Relaxed point defects in NdBiOS2 (P4/nmm)

Each is one defect in a periodic cell, named by the atoms that it adds and removes. Nearby atoms may have rearranged, and its site needn't be the most stable one. Unless it was free, the lattice is the bulk crystal's, which may come from another functional.

One S vacancy (Bi16Nd16O16S31, charge +2), relaxed in r2SCAN+rVV10:
79
Lattice="7.9734 7.9734 0 -7.9734 7.9734 0 0 0 13.9598" pbc="T T T"
O -2.997 3 0.029
O -4.969 4.972 0.03
O -1.009 4.986 0.029
O 3.004 4.986 0.03
O -2.981 6.959 0.029
O 0.997 6.967 0.007
O 4.977 6.959 0.028
O -1.001 8.966 0.007
O 2.996 8.966 0.008
O -2.981 10.973 0.029
O 0.997 10.965 0.007
O -1.009 12.946 0.03
Nd -6.976 8.966 1.121
Nd 0.998 4.975 1.211
Nd -2.994 8.966 1.211
Nd 0.998 8.966 1.223
Nd 4.989 8.966 1.211
Nd 0.998 12.958 1.211
Nd -2.989 4.98 1.269
Nd -2.989 12.953 1.269
S -0.969 2.957 2.625
S -5.006 7 2.624
S -5.007 10.931 2.624
S -0.969 14.974 2.626
S -0.991 6.973 2.655
S 2.99 6.972 2.655
S -0.992 10.959 2.655
S 2.99 10.959 2.655
Bi -1.057 3.036 5.119
Bi -4.921 6.919 5.117
Bi 6.917 6.923 5.122
Bi -4.92 11.012 5.118
Bi -0.974 6.986 5.153
Bi 2.968 6.986 5.154
Bi -0.974 10.945 5.153
Bi 2.968 10.945 5.153
S -2.984 4.98 5.474
S 1.004 4.967 5.474
S -2.989 8.966 5.473
S 1.003 8.966 5.491
S 4.996 8.966 5.473
S -2.983 12.953 5.474
S 1.003 12.964 5.473
S -6.969 8.967 5.578
Bi -6.966 8.969 8.219
S 2.937 2.943 8.516
S -0.98 2.953 8.524
S -5.03 7.008 8.517
S -1.012 6.967 8.521
S 2.977 6.968 8.523
S 6.989 6.998 8.528
S -1.012 10.964 8.521
S 2.978 10.962 8.523
Bi -2.98 4.977 8.797
Bi 1.001 4.992 8.822
Bi -2.963 8.966 8.82
Bi 1.003 8.965 8.839
Bi 4.97 8.965 8.821
Bi 1.001 12.943 8.822
Bi -2.975 12.961 8.797
S 0.996 4.915 11.324
S -2.991 4.979 11.302
S -3.054 8.965 11.322
S 0.997 8.967 11.34
S 5.043 8.967 11.323
S -2.991 12.953 11.303
S 0.998 13.017 11.324
Nd -1.061 3.051 12.765
Nd -4.918 6.908 12.766
Nd -0.99 6.978 12.758
Nd 2.986 6.978 12.759
Nd -4.919 11.024 12.766
Nd -0.99 10.955 12.759
Nd 2.986 10.954 12.759
Nd -1.061 14.881 12.764
O -0.993 0.993 13.866
O 0.997 2.981 13.866
O -6.976 6.977 13.867
O -4.985 8.966 13.868

One Nd vacancy (Bi16Nd15O16S32, charge -3), relaxed in r2SCAN+rVV10:
79
Lattice="7.9734 7.9734 0 -7.9734 7.9734 0 0 0 13.9598" pbc="T T T"
O -3.005 3.012 0.025
O -4.96 4.968 0.026
O -1.019 4.998 0.026
O 3.013 4.997 0.026
O -2.976 6.954 0.025
O 0.997 6.968 0.016
O 4.968 6.953 0.025
O -1.005 8.97 0.017
O 2.999 8.969 0.017
O -2.975 10.986 0.025
O 0.997 10.972 0.016
O -1.02 12.941 0.026
Nd 0.998 4.899 1.195
Nd -2.989 4.983 1.241
Nd 4.984 4.983 1.242
Nd -3.073 8.97 1.196
Nd 0.997 8.969 1.206
Nd 5.067 8.969 1.195
Nd 0.997 13.04 1.195
S -1.036 3.033 2.641
S 3.033 3.033 2.644
S -4.94 6.931 2.643
S -0.977 6.993 2.648
S 2.975 6.995 2.649
S -0.977 10.945 2.65
S 2.976 10.944 2.648
S -1.035 14.907 2.641
Bi -0.99 2.986 5.096
Bi -4.985 6.978 5.098
Bi -1 6.972 5.131
Bi 2.997 6.972 5.132
Bi -4.985 10.96 5.098
Bi -0.999 10.966 5.132
Bi 2.997 10.966 5.131
Bi -0.99 14.953 5.096
S -2.983 4.984 5.542
S 1.004 4.991 5.462
S -6.972 8.969 5.476
S -2.979 8.969 5.462
S 1.005 8.969 5.499
S 4.986 8.969 5.463
S 1.004 12.947 5.463
S -2.983 12.954 5.542
S -1.007 2.991 8.516
S 2.988 2.994 8.519
S -4.986 6.971 8.519
S -1.002 6.978 8.472
S 2.981 6.979 8.473
S 6.967 6.973 8.516
S -1.001 10.961 8.472
S 2.981 10.96 8.474
Bi 0.994 0.996 8.805
Bi -2.99 4.983 8.838
Bi 0.994 4.988 8.807
Bi 4.983 4.982 8.838
Bi -2.986 8.969 8.807
Bi 0.996 8.969 8.845
Bi 4.978 8.969 8.806
Bi 0.995 12.951 8.807
S 0.994 0.996 11.284
S -2.993 4.982 11.328
S 0.994 5.034 11.284
S 4.981 4.983 11.328
S -2.943 8.969 11.285
S 0.994 8.969 11.335
S 4.931 8.97 11.284
S 0.994 12.905 11.284
Nd -0.964 2.956 12.781
Nd 2.958 2.957 12.781
Nd -5.016 7.009 12.781
Nd -1.009 6.964 12.791
Nd 3.002 6.964 12.791
Nd 7.009 7.009 12.781
Nd -1.009 10.975 12.791
Nd 3.002 10.975 12.791
O 0.997 3.146 13.807
O -4.827 8.97 13.809
O 6.821 8.969 13.809
O 0.996 14.793 13.807

One Nd vacancy (Bi16Nd15O16S32, charge -2, atomic moments summing to 0.8 μB), loosely relaxed in r2SCAN+rVV10:
79
Lattice="7.9734 7.9734 0 -7.9734 7.9734 0 0 0 13.9598" pbc="T T T"
O -3 3.003 0.022
O -4.97 4.973 0.023
O -1.01 4.994 0.024
O 3.004 4.993 0.023
O -2.98 6.961 0.02
O 0.997 6.969 0.022
O 4.973 6.962 0.022
O -1.005 8.97 0.022
O 2.999 8.969 0.023
O -2.98 10.978 0.02
O 0.997 10.97 0.022
O -1.01 12.945 0.024
Nd 0.997 4.921 1.218
Nd -2.99 4.984 1.241
Nd -3.054 8.97 1.215
Nd 0.996 8.969 1.219
Nd 5.045 8.969 1.218
Nd -2.99 12.955 1.241
Nd 0.997 13.017 1.219
S -1.038 3.031 2.632
S 3.032 3.033 2.633
S -4.941 6.932 2.634
S 6.936 6.936 2.632
S 2.98 10.946 2.649
S -0.979 6.988 2.651
S 2.98 6.992 2.65
S -0.979 10.95 2.651
Bi -0.991 2.985 5.091
Bi 2.988 2.987 5.092
Bi -4.985 6.978 5.093
Bi -1.001 6.97 5.136
Bi 2.997 6.972 5.137
Bi -1 10.969 5.137
Bi 2.998 10.965 5.136
Bi -0.991 14.953 5.09
S -2.982 4.983 5.542
S 1.005 4.99 5.467
S -6.97 8.969 5.482
S -2.976 8.969 5.464
S 1.006 8.969 5.497
S 4.987 8.969 5.464
S 1.006 12.948 5.468
S -2.982 12.954 5.542
S -1.007 2.993 8.517
S 2.987 2.994 8.52
S -4.987 6.971 8.519
S -1.004 6.978 8.483
S 2.98 6.978 8.483
S 6.966 6.972 8.517
S -1.004 10.96 8.483
S 2.98 10.961 8.483
Bi 0.995 0.996 8.801
Bi -2.99 4.983 8.836
Bi 0.997 4.98 8.81
Bi 4.983 4.983 8.836
Bi -2.99 8.969 8.805
Bi 0.997 8.969 8.842
Bi 4.983 8.97 8.805
Bi 0.997 12.959 8.811
S 0.991 0.996 11.288
S -2.991 4.981 11.329
S 0.994 5.022 11.296
S 4.982 4.983 11.329
S -2.942 8.97 11.293
S 0.995 8.969 11.335
S 4.931 8.97 11.295
S 0.994 12.917 11.297
Nd -0.984 2.977 12.749
Nd -4.994 6.991 12.749
Nd 6.988 6.989 12.748
Nd -4.996 10.948 12.75
Nd -1.003 6.969 12.788
Nd 2.995 6.968 12.787
Nd -1.003 10.97 12.788
Nd 2.995 10.971 12.788
O 0.996 3.135 13.801
O -4.838 8.97 13.799
O 6.833 8.969 13.804
O 0.996 14.804 13.801

One Bi vacancy (Bi15Nd16O16S32, charge -3), loosely relaxed in r2SCAN+rVV10:
79
Lattice="7.9734 7.9734 0 -7.9734 7.9734 0 0 0 13.9598" pbc="T T T"
O 0.997 3.007 0.084
O -4.967 8.971 0.086
O 6.964 8.971 0.084
O 0.996 14.935 0.084
Nd 0.997 0.998 1.249
Nd -2.989 4.984 1.173
Nd 0.998 4.996 1.218
Nd 4.984 4.985 1.173
Nd -2.978 8.971 1.219
Nd 0.998 8.971 1.183
Nd 4.974 8.971 1.217
Nd 0.998 12.946 1.219
S -1.016 3.015 2.676
S 3.017 3.017 2.677
S -4.957 6.954 2.678
S -0.986 6.987 2.657
S 2.987 6.987 2.656
S -0.986 10.957 2.657
S 2.987 10.956 2.656
S -1.016 14.927 2.675
Bi -0.99 2.984 5.201
Bi 2.973 2.981 5.203
Bi -5 6.991 5.202
Bi -1.01 6.974 5.18
Bi 2.996 6.973 5.179
Bi 6.984 6.987 5.201
Bi -1.01 10.971 5.181
Bi 2.998 10.972 5.18
S -2.979 4.985 5.441
S 1.007 4.995 5.437
S -6.965 8.973 5.366
S -2.978 8.973 5.44
S 1.006 8.973 5.441
S 4.992 8.973 5.439
S -2.978 12.962 5.442
S 1.007 12.95 5.438
S -1.005 3.01 8.428
S 2.99 3.016 8.432
S -4.975 6.966 8.432
S -1.004 14.935 8.428
S -1.007 7 8.463
S 2.987 6.993 8.463
S -0.993 10.963 8.463
S 2.991 10.952 8.463
Bi 0.999 4.833 8.816
Bi -2.99 4.986 8.761
Bi 4.983 4.985 8.761
Bi -3.171 8.968 8.818
Bi 0.997 8.973 8.797
Bi 5.165 8.976 8.818
Bi 0.99 13.109 8.817
S -2.992 4.987 11.308
S 0.997 4.981 11.333
S 4.982 4.984 11.309
S -3.001 8.969 11.335
S 0.996 8.972 11.317
S 4.995 8.972 11.334
S 0.994 12.961 11.334
S -6.973 8.971 11.418
Nd -0.933 2.928 12.722
Nd 2.928 2.928 12.723
Nd -5.045 7.041 12.724
Nd -1.01 6.965 12.728
Nd 3.005 6.964 12.728
Nd 7.041 7.04 12.723
Nd -1.01 10.978 12.728
Nd 3.005 10.978 12.727
O 0.998 6.98 13.946
O 4.987 6.987 13.95
O -0.994 8.971 13.946
O 2.99 8.971 13.946
O 0.998 10.962 13.946
O 4.987 10.955 13.95
O -0.986 4.982 13.951
O 2.982 4.983 13.951
O -2.992 6.987 13.952
O -2.992 10.955 13.951
O -0.986 12.96 13.951
O 2.982 12.959 13.951

One Bi vacancy (Bi15Nd16O16S32, charge -2, atomic moments summing to 0.6 μB), loosely relaxed in r2SCAN+rVV10:
79
Lattice="7.9734 7.9734 0 -7.9734 7.9734 0 0 0 13.9598" pbc="T T T"
O -0.99 0.998 0.007
O -2.991 2.991 0.005
O 0.997 2.987 0.006
O -4.983 4.981 0.006
O -0.995 4.988 0.005
O 2.991 4.988 0.006
O -6.977 6.982 0.007
O -2.987 6.978 0.006
O 4.982 6.978 0.005
O -4.988 8.971 0.007
O -2.987 10.964 0.005
O -0.995 12.955 0.005
Nd 0.997 0.998 1.232
Nd -2.989 4.984 1.217
Nd 0.998 4.982 1.211
Nd 4.985 4.985 1.216
Nd -2.993 8.971 1.212
Nd 0.998 8.971 1.199
Nd 4.988 8.971 1.211
Nd 0.998 12.961 1.212
S -1.003 3.001 2.661
S 3.001 3.002 2.66
S -4.972 6.968 2.661
S -0.988 6.985 2.653
S 2.988 6.986 2.654
S 6.971 6.969 2.661
S -0.988 10.959 2.654
S 2.988 10.958 2.654
Bi -0.987 2.98 5.196
Bi 2.967 2.978 5.195
Bi -5.007 6.994 5.197
Bi -1.009 6.977 5.177
Bi 2.99 6.977 5.177
Bi 6.987 6.992 5.196
Bi -1.008 10.969 5.178
Bi 2.99 10.968 5.177
S -2.974 4.987 5.433
S 1.011 4.991 5.438
S -6.963 8.974 5.374
S -2.975 8.973 5.44
S 1.014 8.973 5.446
S 4.998 8.973 5.443
S -2.973 12.96 5.433
S 1.012 12.955 5.44
S -0.994 2.999 8.467
S 2.98 3.006 8.462
S -4.99 6.971 8.465
S -1.01 6.998 8.472
S 2.987 6.995 8.474
S -1.003 10.957 8.471
S 2.99 10.952 8.473
S -0.993 14.946 8.468
Bi 0.999 4.847 8.806
Bi -2.989 4.985 8.76
Bi 4.984 4.986 8.76
Bi -3.143 8.97 8.807
Bi 0.997 8.973 8.8
Bi 5.138 8.973 8.807
Bi 0.995 13.094 8.807
S -2.991 4.986 11.315
S 0.996 4.971 11.331
S 4.982 4.984 11.315
S -3.01 8.97 11.331
S 0.996 8.972 11.325
S 5.002 8.972 11.332
S 0.996 12.972 11.331
S 0.997 0.997 11.423
Nd -1 2.996 12.729
Nd 2.996 2.996 12.731
Nd -4.978 6.973 12.731
Nd -1.002 6.973 12.733
Nd 2.996 6.973 12.732
Nd 6.973 6.973 12.73
Nd -1.002 10.969 12.733
Nd 2.996 10.969 12.732
O 0.998 6.976 13.955
O -0.999 8.971 13.956
O 2.994 8.971 13.956
O 0.998 10.967 13.955

One interstitial O atom (Bi16Nd16O17S32, charge -2), relaxed in r2SCAN+rVV10:
81
Lattice="7.9734 7.9734 0 -7.9734 7.9734 0 0 0 13.9598" pbc="T T T"
O 1.096 2.995 0.047
O -6.877 6.973 0.047
O -4.867 8.971 0.025
O -0.887 0.997 0.075
Nd -2.869 4.941 1.181
Nd 1.103 5.007 1.203
Nd -2.888 8.97 1.206
Nd 1.077 8.971 1.196
Nd 5.082 8.97 1.233
Nd 1.104 12.935 1.204
Nd -2.869 13.001 1.18
Nd -6.809 8.971 1.345
S 3.227 3.273 2.47
S -4.747 6.696 2.47
S -0.924 6.974 2.615
S 3.046 7.014 2.624
S 3.046 10.927 2.625
S -0.925 10.969 2.616
S -0.922 2.985 2.701
S -0.921 14.956 2.701
O -6.031 8.973 3.702
Bi 2.687 2.702 4.821
Bi -5.287 7.268 4.819
Bi 2.933 6.905 5.133
Bi -1.096 6.955 5.128
Bi -1.096 10.987 5.13
Bi 2.933 11.037 5.135
Bi -1.152 3.023 5.236
Bi 6.822 6.946 5.236
S -3.178 8.972 5.411
S 4.784 4.937 5.533
S -3.19 5.032 5.534
S 0.795 4.996 5.487
S 0.835 8.97 5.484
S 4.768 8.971 5.51
S 0.796 12.946 5.488
S 0.45 0.997 6.112
S 2.854 2.971 8.479
S -5.119 6.998 8.48
S -1.108 6.991 8.495
S 2.891 6.983 8.501
S -1.107 10.952 8.496
S 2.892 10.959 8.502
S -1.128 3.041 8.588
S 6.846 6.928 8.588
Bi -2.966 5.008 8.804
Bi 1.043 4.968 8.799
Bi -2.966 8.972 8.783
Bi 1.036 8.971 8.771
Bi 5.045 8.971 8.81
Bi -2.966 12.935 8.804
Bi 1.043 12.974 8.799
Bi -6.94 8.972 8.9
S -2.931 4.993 11.318
S 1.068 4.977 11.308
S -2.937 8.971 11.295
S 1.057 8.97 11.288
S 5.061 8.971 11.318
S -2.931 12.95 11.318
S 1.069 12.965 11.309
S -6.891 8.97 11.443
Nd -0.913 6.971 12.721
Nd 3.08 6.994 12.722
Nd 3.08 10.948 12.723
Nd -0.913 10.97 12.721
Nd -0.872 2.954 12.78
Nd -4.902 6.979 12.778
Nd -4.902 10.962 12.777
Nd -0.872 14.987 12.78
O -2.896 2.957 13.937
O -4.889 4.946 13.914
O -0.884 4.977 13.931
O 3.085 5.023 13.913
O -2.882 6.967 13.931
O 1.079 6.991 13.929
O 5.077 7.011 13.937
O -0.917 8.971 13.93
O -2.882 10.974 13.931
O 1.079 10.951 13.929
O -0.884 12.965 13.931
O 3.075 8.971 13.955

One interstitial S atom (Bi16Nd16O16S33, charge -2), loosely relaxed in r2SCAN+rVV10:
81
Lattice="7.9734 7.9734 0 -7.9734 7.9734 0 0 0 13.9598" pbc="T T T"
O 0.994 2.993 0
O -0.996 4.984 0
O -2.987 6.974 0.001
O 1.013 6.992 -0.001
O -4.982 8.97 0.003
O 1.013 10.949 0
O -2.986 10.966 0.002
O -0.995 12.956 -0.001
O -0.978 8.97 0.062
O 6.959 8.97 0.055
Nd -3.003 4.987 1.19
Nd 1.01 4.981 1.188
Nd 4.972 4.981 1.189
Nd -6.964 8.969 1.237
Nd -3.004 8.969 1.24
Nd 1.011 8.97 1.231
Nd 4.972 8.97 1.228
Nd 1.011 12.961 1.189
S 2.989 3.074 2.482
S -4.984 6.893 2.486
S -1.089 3.083 2.602
S -0.9 6.887 2.608
S 6.882 6.885 2.599
S 2.994 6.977 2.644
S 2.993 10.966 2.644
S -0.902 11.055 2.611
S 0.953 0.995 4.42
S -2.948 8.971 4.442
Bi -4.968 7.04 5.016
Bi -4.967 10.934 5.013
Bi -0.951 2.975 5.093
Bi -1.023 6.995 5.099
Bi 2.997 6.961 5.148
Bi -1.016 10.96 5.102
Bi 2.999 10.994 5.146
Bi -0.948 14.981 5.087
S 1.007 8.973 5.446
S 4.991 8.972 5.442
S -2.959 4.972 5.474
S 0.982 5.001 5.471
S 0.979 12.943 5.471
S -2.958 12.971 5.473
S -5.023 8.992 6.97
S -1.02 3.015 8.479
S -0.985 6.941 8.482
S 2.981 6.983 8.513
S -0.986 10.996 8.484
S 2.98 10.953 8.511
S -1.018 14.92 8.477
Bi 0.959 8.966 8.811
Bi 5.002 8.966 8.807
Bi -3.015 5.008 8.859
Bi 1.003 4.96 8.854
Bi -3.019 12.925 8.862
Bi 1.001 12.971 8.851
Bi -6.936 8.963 8.958
Bi -3.095 8.965 8.955
S 2.993 3.013 9.54
S -4.982 6.954 9.53
S -2.902 4.889 11.35
S 0.905 5.076 11.346
S 0.99 8.969 11.314
S 4.985 8.969 11.311
S 0.906 12.865 11.343
S 5.073 5.078 11.352
S 0.905 0.997 11.487
S -2.893 8.97 11.483
Nd -4.981 6.992 12.725
Nd 2.99 6.988 12.729
Nd -4.981 10.948 12.727
Nd 2.99 10.953 12.729
Nd -0.994 2.978 12.772
Nd -0.998 6.991 12.774
Nd 6.979 6.989 12.772
Nd -0.998 10.95 12.774
O 2.991 5.001 13.904
O 2.991 12.941 13.903
O 4.968 6.991 13.957
O 2.991 8.971 13.958
O 4.968 10.95 13.958
O 0.994 14.947 13.958

One interstitial S atom (Bi16Nd16O16S33, charge -1, atomic moments summing to 0.7 μB), loosely relaxed in r2SCAN+rVV10:
81
Lattice="7.9734 7.9734 0 -7.9734 7.9734 0 0 0 13.9598" pbc="T T T"
O -1.001 4.984 0.001
O -2.994 6.975 0
O 1.005 6.991 0.006
O 2.986 8.971 0.001
O 6.964 8.971 0.031
O -2.994 10.967 0
O 1.006 10.951 0.006
O -1.001 12.958 0.001
O -0.987 8.971 0.057
Nd 0.996 0.997 1.229
Nd -3.007 4.984 1.19
Nd 0.998 4.982 1.184
Nd 4.966 4.984 1.189
Nd -3.01 8.971 1.219
Nd 1.003 8.971 1.234
Nd 4.97 8.971 1.218
Nd 0.998 12.96 1.183
S 2.984 3.055 2.493
S -4.988 6.914 2.491
S -1.094 3.086 2.59
S -0.96 6.933 2.625
S 6.879 6.882 2.588
S 2.977 6.973 2.646
S -0.961 11.009 2.624
S 2.977 10.969 2.646
S 0.889 0.994 4.487
S -2.956 8.971 4.744
Bi 2.905 3.044 5.002
Bi -5.069 6.927 4.999
Bi -1.003 2.969 5.081
Bi -1.035 6.979 5.123
Bi 2.977 6.975 5.149
Bi 6.97 7.003 5.079
Bi -1.035 10.965 5.123
Bi 2.978 10.97 5.148
S 4.96 8.97 5.436
S -3.014 4.989 5.478
S 0.946 4.998 5.462
S 4.958 4.976 5.478
S 0.976 8.97 5.458
S 0.947 12.944 5.461
S -4.845 8.971 6.897
S -0.917 2.972 8.454
S -0.947 6.945 8.49
S 3.033 6.985 8.514
S -0.945 10.997 8.49
S 3.032 10.957 8.514
S -0.916 14.971 8.451
Bi 0.995 8.97 8.816
Bi 5.025 8.97 8.813
Bi -3.01 5.011 8.869
Bi 1.018 4.967 8.857
Bi -6.886 8.969 8.89
Bi -3.011 12.928 8.87
Bi 1.018 12.974 8.856
Bi -2.992 8.969 8.992
S -4.914 6.94 9.487
S -4.914 11.005 9.486
S 0.92 5.061 11.346
S 0.997 8.971 11.319
S 4.994 8.971 11.312
S 0.92 12.881 11.346
S 0.911 0.998 11.396
S -2.898 4.887 11.356
S 5.076 5.081 11.356
S -2.884 8.972 11.5
Nd -4.979 6.983 12.715
Nd 2.985 6.991 12.733
Nd -4.98 10.959 12.715
Nd 2.986 10.952 12.733
Nd -1.001 2.984 12.761
Nd -0.996 6.989 12.773
Nd 6.972 6.985 12.761
Nd -0.996 10.954 12.773
O 0.994 2.989 13.942
O 2.983 4.998 13.909
O -6.98 6.98 13.942
O -4.993 8.971 13.946
O 2.983 12.945 13.909
O 4.966 6.99 13.955
O 4.966 10.952 13.955

One interstitial Nd atom (Bi16Nd17O16S32, charge +3), loosely relaxed in r2SCAN+rVV10:
81
Lattice="7.9734 7.9734 0 -7.9734 7.9734 0 0 0 13.9598" pbc="T T T"
Nd 0.994 1.064 0.61
Nd 0.997 4.982 1.148
Nd -3 4.986 1.178
Nd -2.992 8.964 1.154
Nd 0.998 8.964 1.199
Nd 4.987 8.964 1.154
Nd -2.979 12.959 1.179
Nd 0.997 12.955 1.158
S -0.995 6.937 2.619
S 2.995 6.937 2.619
S -1.015 10.952 2.625
S 3.017 10.953 2.625
S -0.82 2.748 2.758
S -4.976 6.955 2.77
S -5.146 10.725 2.76
S -0.99 14.932 2.767
Nd -6.969 8.668 3.527
Bi -0.943 6.992 5.101
Bi 2.938 6.99 5.101
Bi -0.948 10.936 5.107
Bi 2.945 10.935 5.107
Bi -1.044 3.023 5.363
S -2.977 4.97 5.438
S 1.001 8.965 5.43
Bi -4.933 11.001 5.364
S -2.994 12.944 5.435
S 1.003 4.966 5.458
Bi -4.79 6.835 5.469
Bi 6.791 6.839 5.467
S -2.992 8.966 5.494
S 4.997 8.967 5.49
S 1.002 12.987 5.478
S 0.997 1.141 6.042
S -1.006 6.969 8.433
S 2.977 6.973 8.432
S -1.007 10.973 8.439
S 2.977 10.969 8.439
S -1.014 2.983 8.508
S -4.983 6.974 8.504
S 6.954 6.972 8.501
S -4.988 10.954 8.516
Bi -2.977 4.977 8.812
Bi 0.996 5.032 8.789
Bi 4.969 4.976 8.812
Bi -2.93 8.977 8.803
Bi 0.997 8.969 8.827
Bi 4.92 8.977 8.802
Bi 0.996 12.909 8.803
Bi 0.998 1.004 8.986
S -3.001 4.993 11.3
S 0.995 5.024 11.275
S 4.992 4.993 11.3
S -2.954 8.97 11.291
S 0.996 8.971 11.314
S 4.945 8.97 11.29
S 0.995 12.932 11.293
S -6.978 8.966 11.44
Nd -1.083 3.07 12.607
Nd -4.928 6.916 12.637
Nd -4.898 11.042 12.608
Nd -1.052 14.889 12.636
Nd -0.99 6.985 12.726
Nd 2.984 6.985 12.726
Nd -0.985 10.952 12.728
Nd 2.978 10.952 12.728
O 0.997 3.097 13.728
O -4.901 8.988 13.769
O 6.892 8.988 13.766
O 0.997 14.893 13.811
O -2.993 3.002 13.945
O -4.976 4.985 13.94
O -1.012 4.979 13.947
O 3.007 4.979 13.947
O -2.996 6.963 13.938
O 0.997 6.97 13.945
O 4.991 6.962 13.938
O -2.987 10.975 13.945
O -1.003 12.958 13.94
O -0.996 8.965 13.951
O 2.991 8.965 13.951
O 0.997 10.959 13.952

One interstitial Nd atom (Bi16Nd17O16S32, charge +2, atomic moments summing to 0.7 μB), relaxed in r2SCAN+rVV10:
81
Lattice="7.9734 7.9734 0 -7.9734 7.9734 0 0 0 13.9598" pbc="T T T"
Nd -6.98 8.955 0.63
Nd -2.991 4.975 1.187
Nd 1 4.965 1.164
Nd -2.995 8.957 1.16
Nd 1 8.959 1.205
Nd 4.993 8.957 1.161
Nd -2.987 12.946 1.188
Nd 1 12.952 1.161
S -1.002 6.946 2.621
S 3.009 6.95 2.619
S -1.001 10.965 2.616
S 3.011 10.963 2.616
S -5.045 7.046 2.727
S -5.064 10.846 2.748
S -0.89 15.041 2.733
S -0.87 2.851 2.75
Nd -6.946 8.932 3.584
Bi -0.961 6.985 5.113
Bi 2.971 6.985 5.112
Bi -0.955 10.934 5.109
Bi 2.961 10.931 5.109
Bi -1.099 3.079 5.409
S -3.052 4.985 5.438
Bi -4.89 6.905 5.392
Bi 6.891 6.896 5.403
S 0.996 8.926 5.433
Bi -4.875 11.036 5.409
S -2.965 12.942 5.432
S 1.008 5.001 5.474
S -3.033 8.941 5.502
S 5.044 8.946 5.5
S 1.005 12.882 5.463
S 0.879 1.133 6.105
S -1.026 6.962 8.443
S 2.978 6.968 8.444
S -1.019 10.946 8.439
S 2.971 10.941 8.44
S -1.038 3.008 8.522
S 2.976 2.993 8.522
S -5.021 6.973 8.504
S 6.96 6.96 8.51
Bi -2.986 4.974 8.795
Bi 1.004 5.016 8.787
Bi -2.932 8.958 8.791
Bi 1.008 8.956 8.816
Bi 4.944 8.96 8.787
Bi -2.982 12.943 8.793
Bi 1.003 12.899 8.78
Bi -6.966 8.954 8.981
S -2.991 4.974 11.293
S 0.997 5.007 11.281
S -2.954 8.957 11.285
S 0.997 8.958 11.311
S 4.946 8.958 11.282
S -2.989 12.944 11.291
S 0.998 12.91 11.274
S -6.979 8.959 11.448
Nd -1.065 3.049 12.624
Nd -4.914 6.898 12.623
Nd -4.915 11.02 12.626
Nd -1.065 14.869 12.621
Nd -0.985 6.974 12.73
Nd 2.982 6.974 12.729
Nd -0.986 10.943 12.729
Nd 2.984 10.943 12.728
O 0.998 3.06 13.772
O -4.9 8.959 13.772
O 6.894 8.959 13.766
O 0.998 14.854 13.764
O -2.986 2.992 13.943
O -4.968 4.974 13.939
O -1.007 4.969 13.947
O 3.005 4.969 13.944
O -2.989 6.952 13.938
O 4.986 6.951 13.939
O -2.99 10.966 13.942
O 0.999 10.954 13.947
O -1.008 12.948 13.941
O 0.999 6.963 13.951
O -0.995 8.959 13.951
O 2.994 8.959 13.95

One interstitial Bi atom (Bi17Nd16O16S32, charge +5), loosely relaxed in r2SCAN+rVV10:
81
Lattice="7.9734 7.9734 0 -7.9734 7.9734 0 0 0 13.9598" pbc="T T T"
O -4.978 8.926 0.041
Nd 0.866 0.904 0.976
Nd 0.943 4.956 1.043
Nd -2.849 8.877 0.975
Nd -2.926 12.929 1.043
Nd -2.957 4.923 1.104
Nd 0.978 8.953 1.105
Nd 5.01 8.955 1.106
Nd 0.975 12.897 1.104
S 3.001 10.898 2.543
S -0.869 2.941 2.613
S -0.978 6.936 2.561
S -1.101 10.909 2.601
S -0.996 14.911 2.555
S -4.971 6.969 2.815
S 3.003 6.399 2.906
S 2.999 4.317 3.097
Bi -4.992 9.362 3.549
Bi -1.017 7.027 5.034
Bi 3.009 10.899 5.017
Bi -0.938 14.998 5.022
Bi -0.964 3.008 5.098
Bi -0.982 10.968 5.086
S 0.871 8.996 5.334
S 5.027 8.985 5.322
S -3.005 4.896 5.384
S -6.817 9 5.423
S 0.952 12.905 5.364
S -3.217 9.002 5.454
Bi 3.016 7.101 5.555
Bi -4.972 6.639 5.654
S 0.929 5.143 5.765
S 4.98 5.196 5.813
Bi 2.993 3.502 6.006
S -0.978 2.968 8.44
S -5.004 6.911 8.427
S -1.077 7.011 8.432
S 7.005 7.023 8.433
S -1.065 10.952 8.436
S 2.961 10.955 8.359
S 2.962 6.982 8.464
S 2.969 3.121 8.623
Bi 0.939 0.967 8.83
Bi -2.985 4.909 8.779
Bi -2.941 8.944 8.84
Bi 0.998 8.988 8.762
Bi 4.98 8.989 8.764
Bi 0.986 12.88 8.778
Bi 0.881 5.055 8.904
Bi -2.884 13.026 8.919
S 1.021 8.943 11.241
S 4.96 8.941 11.241
S -3.015 4.945 11.255
S -6.956 8.933 11.29
S -3.006 8.935 11.301
S 1.025 12.918 11.252
S 1.011 4.952 11.364
S -3.002 12.923 11.376
Nd -1.016 2.968 12.593
Nd -0.966 6.915 12.588
Nd -0.968 10.941 12.596
Nd -1.02 14.89 12.587
Nd -4.98 6.924 12.684
Nd 2.994 6.952 12.69
Nd -4.98 10.92 12.708
Nd 2.994 10.922 12.683
O -1.025 4.939 13.829
O -2.958 6.909 13.84
O -0.943 8.928 13.782
O 6.933 8.93 13.784
O -0.958 12.914 13.829
O 0.973 14.884 13.838
O 0.975 2.932 13.877
O 2.993 4.943 13.904
O 0.993 6.963 13.888
O 4.997 6.964 13.891
O -2.961 10.906 13.88
O 0.991 10.924 13.875
O 5 10.923 13.875
O 2.995 12.931 13.929
O 2.995 8.926 13.95
